Relaxed structures: Pbca HfO2(001) on Pnna GeAsSe(001)

1 cell of HfO2(001) on 1 of GeAsSe(001), with [100] along [100]; the film is strained by +2.2% and +1.1% in the plane and −1.1% along its normal. The learned potential PET-MAD placed the film on the substrate, for up to three pairs of terminations. DFT then relaxed up to 6 Å on each side of the interface, with the rest of the substrate held and the rest of the film rigid, and the same atoms of each slab alone.

The interface (16 As, 16 Ge, 28 Hf, 56 O and 16 Se atoms), relaxed in r2SCAN+rVV10:
132
Lattice="5.0911 0 0 0 10.1889 0 0 0 53.76" pbc="T T F"
Se 4.739 1.583 6.654
Se 2.9 8.609 6.652
As 2.148 4.232 6.93
As 0.402 5.965 6.929
Ge 3.823 0 8.136
Ge 1.03 2.556 8.328
Ge 1.521 7.64 8.33
Ge 3.821 5.096 8.533
As 2.145 0.879 9.729
As 0.406 9.315 9.734
Se 4.718 3.491 10.008
Se 2.925 6.698 10.008
Se 2.181 3.502 12.631
Se 0.365 6.687 12.631
As 4.691 0.873 12.866
As 2.945 9.316 12.866
Ge 1.273 5.094 14.117
Ge 3.595 2.547 14.293
Ge 4.041 7.642 14.293
Ge 1.273 0 14.468
As 4.691 4.222 15.719
As 2.945 5.967 15.719
Se 2.181 1.592 15.954
Se 0.365 8.597 15.954
Se 4.726 1.592 18.553
Se 2.91 8.597 18.553
As 2.146 4.222 18.788
As 0.4 5.967 18.788
Ge 3.818 0 20.038
Ge 1.05 2.547 20.214
Ge 1.496 7.642 20.214
Ge 3.818 5.094 20.39
As 2.146 0.873 21.64
As 0.4 9.316 21.64
Se 4.726 3.502 21.875
Se 2.91 6.687 21.875
Se 2.224 3.593 24.5
Se 0.338 6.633 24.571
As 4.657 0.861 24.664
As 3.02 9.23 24.66
Ge 1.267 5.074 26.073
Ge 1.303 10.129 26.14
Ge 3.566 2.521 26.15
Ge 4.056 7.638 26.238
Se 1.877 1.671 27.597
As 4.63 4.179 27.622
As 2.958 5.957 27.636
Se 0.625 8.543 27.722
O 3.463 8.492 29.535
O 1.72 3.509 29.586
O 4.244 1.122 29.802
O 0.839 6.212 29.828
Hf 2.621 2.04 30.543
Hf 2.495 7.129 30.541
Hf 0.306 4.532 30.702
Hf 4.786 9.626 30.652
O 1.649 0.367 31.126
O 3.457 5.476 31.171
O 3.933 3.125 31.79
O 1.161 8.218 31.781
O 1.363 3.072 31.987
O 3.728 8.182 31.976
O 4.211 0.447 32.397
O 0.881 5.536 32.425
Hf 2.649 4.458 32.943
Hf 2.441 9.552 32.925
Hf 0.039 2.1 33.305
Hf 5.048 7.207 33.303
O 1.836 1.109 33.814
O 3.256 6.207 33.821
O 3.868 3.478 34.342
O 1.225 8.576 34.337
O 1.327 3.535 34.515
O 3.764 8.633 34.511
O 4.443 1.128 35.065
O 0.645 6.226 35.068
Hf 2.565 2.105 35.547
Hf 2.525 7.202 35.547
Hf 5.068 4.468 35.9
Hf 0.022 9.563 35.9
O 1.899 0.347 36.38
O 3.19 5.441 36.379
O 1.261 3.071 36.961
O 3.829 8.166 36.961
O 3.806 3.071 37.066
O 1.283 8.167 37.067
O 4.445 0.348 37.647
O 0.644 5.44 37.648
Hf 2.523 4.465 38.127
Hf 2.568 9.562 38.128
Hf 0.02 2.104 38.478
Hf 5.07 7.199 38.478
O 1.898 1.131 38.958
O 3.19 6.226 38.959
O 3.827 3.501 39.539
O 1.264 8.595 39.539
O 1.281 3.5 39.645
O 3.811 8.596 39.644
O 4.443 1.128 40.223
O 0.645 6.226 40.226
Hf 2.565 2.105 40.705
Hf 2.525 7.202 40.705
Hf 5.068 4.468 41.058
Hf 0.022 9.563 41.058
O 1.899 0.347 41.538
O 3.19 5.441 41.537
O 1.213 3.035 42.088
O 3.878 8.13 42.087
O 3.764 3.096 42.265
O 1.327 8.193 42.267
O 4.358 0.373 42.787
O 0.732 5.465 42.788
Hf 2.515 4.468 43.307
Hf 2.578 9.562 43.307
Hf 4.97 2.118 43.673
Hf 0.124 7.211 43.675
O 1.617 1.012 44.202
O 3.473 6.11 44.2
O 1.188 3.462 44.606
O 3.91 8.56 44.605
O 3.725 3.469 44.85
O 1.372 8.561 44.853
O 4.111 1.109 45.472
O 0.981 6.203 45.475
Hf 2.21 2.045 45.922
Hf 2.885 7.142 45.92
Hf 0.011 4.546 46.075
Hf 5.084 9.642 46.073
O 1.488 0.488 46.879
O 3.604 5.582 46.876
O 1.169 3.347 47.098
O 3.926 8.444 47.095

The strained slab of Pbca HfO2(001) alone (28 Hf and 56 O atoms), relaxed in r2SCAN+rVV10:
84
Lattice="5.0911 0 0 0 10.1889 0 0 0 30.72" pbc="T T F"
O 1.41 3.211 6.572
O 3.688 8.306 6.572
O 4.052 0.982 6.807
O 1.048 6.076 6.808
Hf 2.544 2.003 7.597
Hf 2.556 7.098 7.598
Hf 0.342 4.503 7.737
Hf 4.758 9.598 7.736
O 1.575 0.342 8.192
O 3.524 5.436 8.193
O 3.924 3.083 8.826
O 1.175 8.177 8.827
O 1.372 3.087 9.057
O 3.728 8.181 9.057
O 4.172 0.439 9.468
O 0.926 5.533 9.47
Hf 2.671 4.432 9.997
Hf 2.428 9.526 9.996
Hf 0.033 2.08 10.352
Hf 5.066 7.174 10.353
O 1.825 1.091 10.872
O 3.273 6.187 10.872
O 3.881 3.456 11.397
O 1.219 8.551 11.398
O 1.341 3.522 11.577
O 3.758 8.617 11.577
O 4.447 1.109 12.122
O 0.649 6.206 12.125
Hf 2.569 2.085 12.604
Hf 2.529 7.182 12.604
Hf 5.072 4.448 12.957
Hf 0.027 9.543 12.957
O 1.904 0.328 13.437
O 3.195 5.422 13.437
O 1.265 3.051 14.018
O 3.833 8.146 14.018
O 3.81 3.051 14.123
O 1.288 8.148 14.124
O 4.449 0.329 14.704
O 0.649 5.421 14.705
Hf 2.527 4.446 15.185
Hf 2.572 9.543 15.185
Hf 0.024 2.085 15.536
Hf 5.074 7.18 15.535
O 1.903 1.111 16.016
O 3.194 6.206 16.016
O 3.832 3.482 16.596
O 1.268 8.576 16.597
O 1.286 3.481 16.702
O 3.815 8.576 16.701
O 4.447 1.109 17.281
O 0.649 6.206 17.283
Hf 2.569 2.085 17.762
Hf 2.529 7.182 17.762
Hf 5.072 4.448 18.116
Hf 0.027 9.543 18.115
O 1.904 0.328 18.595
O 3.195 5.422 18.595
O 1.217 3.015 19.145
O 3.883 8.111 19.145
O 3.768 3.077 19.323
O 1.332 8.173 19.325
O 4.363 0.354 19.844
O 0.736 5.445 19.846
Hf 2.519 4.448 20.364
Hf 2.582 9.543 20.364
Hf 4.974 2.098 20.73
Hf 0.128 7.191 20.732
O 1.621 0.993 21.259
O 3.478 6.09 21.257
O 1.192 3.442 21.663
O 3.915 8.541 21.662
O 3.73 3.449 21.907
O 1.376 8.541 21.91
O 4.115 1.089 22.529
O 0.985 6.184 22.533
Hf 2.215 2.026 22.98
Hf 2.889 7.122 22.978
Hf 0.016 4.526 23.133
Hf 5.088 9.623 23.13
O 1.492 0.469 23.936
O 3.609 5.562 23.933
O 1.173 3.327 24.155
O 3.93 8.425 24.152
